Relaxed structures: ZnS0.125Te0.875/MgS0.125Se0.875 on CdS(001)

Each layer is strained to the substrate's lattice, and an alloy is one quasirandom cell.

Bulk ZnS0.125Te0.875, strained in its (001) plane (2 S, 14 Te and 16 Zn atoms), relaxed in r2SCAN+rVV10:
32
Lattice="8.2915 0 0 0 8.2915 0 0 0 12.2869" pbc="T T T"
Zn 0.012 4.126 0.808
Zn 4.145 4.152 0.77
Zn 0.168 0.022 0.95
Zn 3.991 0.011 0.922
Te 6.203 0.031 2.339
S 2.103 0.041 2.354
Te 2.101 4.124 2.357
Te 6.2 4.104 2.353
Zn 2.092 6.386 3.696
Zn 2.215 1.931 3.84
Zn 6.216 6.221 3.84
Zn 6.051 2.054 3.984
Te 0.022 2.045 5.322
S 4.104 2.042 5.325
Te 0.041 6.237 5.327
Te 4.115 6.235 5.341
Zn 4.123 3.977 6.73
Zn 4.134 0.155 6.757
Zn 8.285 0.001 6.909
Zn 0.019 4.134 6.871
Te 2.102 0.019 8.404
Te 6.175 0.022 8.398
Te 2.108 4.123 8.401
Te 6.186 4.125 8.4
Zn 2.072 2.074 9.983
Zn 6.223 2.053 10.012
Zn 2.092 6.216 9.955
Zn 6.196 6.241 9.983
Te 0.024 2.038 11.566
Te 4.127 2.043 11.562
Te 0.02 6.251 11.567
Te 4.124 6.262 11.568

Bulk MgS0.125Se0.875, strained in its (001) plane (16 Mg, 2 S and 14 Se atoms), relaxed in r2SCAN+rVV10:
32
Lattice="8.2915 0 0 0 8.2915 0 0 0 11.8821" pbc="T T T"
Mg 0.061 0.005 0.82
Mg 4.086 0 0.811
Mg 0.002 4.141 0.761
Mg 4.143 4.147 0.752
S 2.081 0.014 2.249
Se 6.212 0.016 2.245
Se 6.211 4.131 2.25
Se 2.08 4.133 2.255
Mg 2.133 2.012 3.71
Mg 6.217 6.222 3.712
Mg 2.074 6.282 3.654
Mg 6.157 2.071 3.769
Se 0.014 2.064 5.171
S 4.131 2.06 5.174
Se 0.015 6.228 5.177
Se 4.13 6.228 5.179
Mg 4.146 0.059 6.621
Mg 4.14 4.083 6.599
Mg -0.001 0.003 6.679
Mg 0.004 4.144 6.663
Se 2.088 0.007 8.149
Se 2.09 4.139 8.143
Se 6.202 4.134 8.145
Se 6.203 0.011 8.152
Mg 2.079 6.218 9.645
Mg 2.073 2.074 9.652
Mg 6.218 2.07 9.675
Mg 6.215 6.222 9.65
Se 0.01 2.057 11.164
Se 4.136 2.058 11.165
Se 0.007 6.233 11.161
Se 4.141 6.234 11.161

A superlattice of the two layers (24 Mg, 8 S, 20 Se, 20 Te and 24 Zn atoms), relaxed in r2SCAN:
96
Lattice="8.2915 0 0 0 8.2915 0 0 0 36.291" pbc="T T T"
Zn 4.114 4.059 0.633
Zn 0.025 4.103 0.747
Zn 4 0.053 0.821
Zn 0.154 0.036 0.928
S 2.118 0.047 2.289
Te 6.18 0.033 2.29
Te 2.114 4.103 2.29
Te 6.174 4.08 2.25
Zn 2.1 6.377 3.621
Zn 2.212 1.927 3.793
Zn 6.193 6.192 3.764
Zn 6.043 2.058 3.938
Te 0.016 2.034 5.286
S 4.101 2.041 5.292
Te 0.033 6.223 5.256
Te 4.109 6.224 5.297
Zn 4.127 0.146 6.726
Zn 4.122 3.974 6.712
Zn 0.021 4.13 6.835
Zn 8.276 8.267 6.876
Te 2.096 0.007 8.389
Te 6.171 0.014 8.382
Te 2.104 4.112 8.388
Te 6.193 4.127 8.383
Zn 2.089 2.062 9.99
Zn 6.238 2.05 10
Zn 2.092 6.201 9.957
Zn 6.196 6.239 9.988
Te 0.031 2.036 11.579
Te 4.147 2.059 11.579
Te 0.019 6.249 11.581
Te 4.125 6.262 11.582
Zn 0.009 4.125 13.122
Zn 4.169 4.166 13.106
Zn 3.998 0.021 13.227
Zn 0.162 0.022 13.265
S 2.104 0.044 14.668
Te 6.204 0.03 14.671
Te 2.102 4.14 14.68
Te 6.216 4.121 14.712
Zn 2.095 6.405 16.042
Zn 2.208 1.937 16.16
Zn 6.246 6.244 16.222
Zn 6.051 2.046 16.335
Te 0.037 2.036 17.681
S 4.088 2.025 17.667
Te 0.073 6.276 17.727
Te 4.113 6.269 17.7
Mg 4.111 3.971 19.199
Mg 4.07 0.18 19.328
Mg 0.034 4.129 19.431
Mg 0.072 0.043 19.55
Se 6.154 4.106 20.796
S 2.137 0.058 20.888
Se 6.155 0.056 20.854
Se 2.146 4.104 20.863
Mg 2.124 6.283 22.246
Mg 6.175 6.214 22.275
Mg 2.151 2.027 22.377
Mg 6.144 2.095 22.401
Se 0.01 6.23 23.728
Se 0.007 2.076 23.797
S 4.141 2.075 23.839
Se 4.14 6.23 23.819
Mg 4.148 0.063 25.267
Mg 4.139 4.095 25.259
Mg 0.005 4.17 25.276
Mg 8.29 8.281 25.283
Se 2.077 0.008 26.784
Se 6.215 0.008 26.783
Se 2.076 4.148 26.782
Se 6.214 4.148 26.781
Mg 2.068 2.081 28.298
Mg 6.221 2.073 28.302
Mg 2.075 6.22 28.294
Mg 6.214 6.228 28.298
Se 0.001 2.069 29.81
Se 4.142 2.068 29.807
Se 0.001 6.226 29.813
Se 4.142 6.225 29.808
Mg 0.054 0.009 31.341
Mg 4.161 4.149 31.308
Mg 8.271 4.14 31.316
Mg 4.089 8.289 31.331
S 2.076 0.004 32.755
Se 6.212 0.004 32.781
Se 2.075 4.135 32.788
Se 6.212 4.132 32.858
Mg 2.13 1.997 34.215
Mg 2.054 6.288 34.186
Mg 6.153 2.027 34.35
Mg 6.229 6.252 34.316
Se 0.047 2.013 35.712
S 4.09 2.008 35.702
Se 4.092 6.256 35.723
Se 0.046 6.263 35.788
